Relaxed structures from a DFT study of a 3-layer stack of WSe2 in AbA BcB CaC stacking; sites lettered from the bottom, anions in capitals

They can include metastable forms, forms that only their symmetry keeps from distorting, and reference structures, such as a clean host or a free molecule. Many lattices were held, and may come from another functional.

A free-standing sheet (6 Se and 3 W atoms), relaxed in optB86b-vdW:
9
Lattice="2.855 -1.6483 0 2.855 1.6483 0 0 0 31" pbc="T T F"
Se 0 0 7.238
W 1.903 0 8.925
Se 0 0 10.614
Se 1.903 0 13.812
W 3.807 0 15.499
Se 1.903 0 17.189
Se 3.807 0 20.386
W 0 0 22.074
Se 3.807 0 23.762
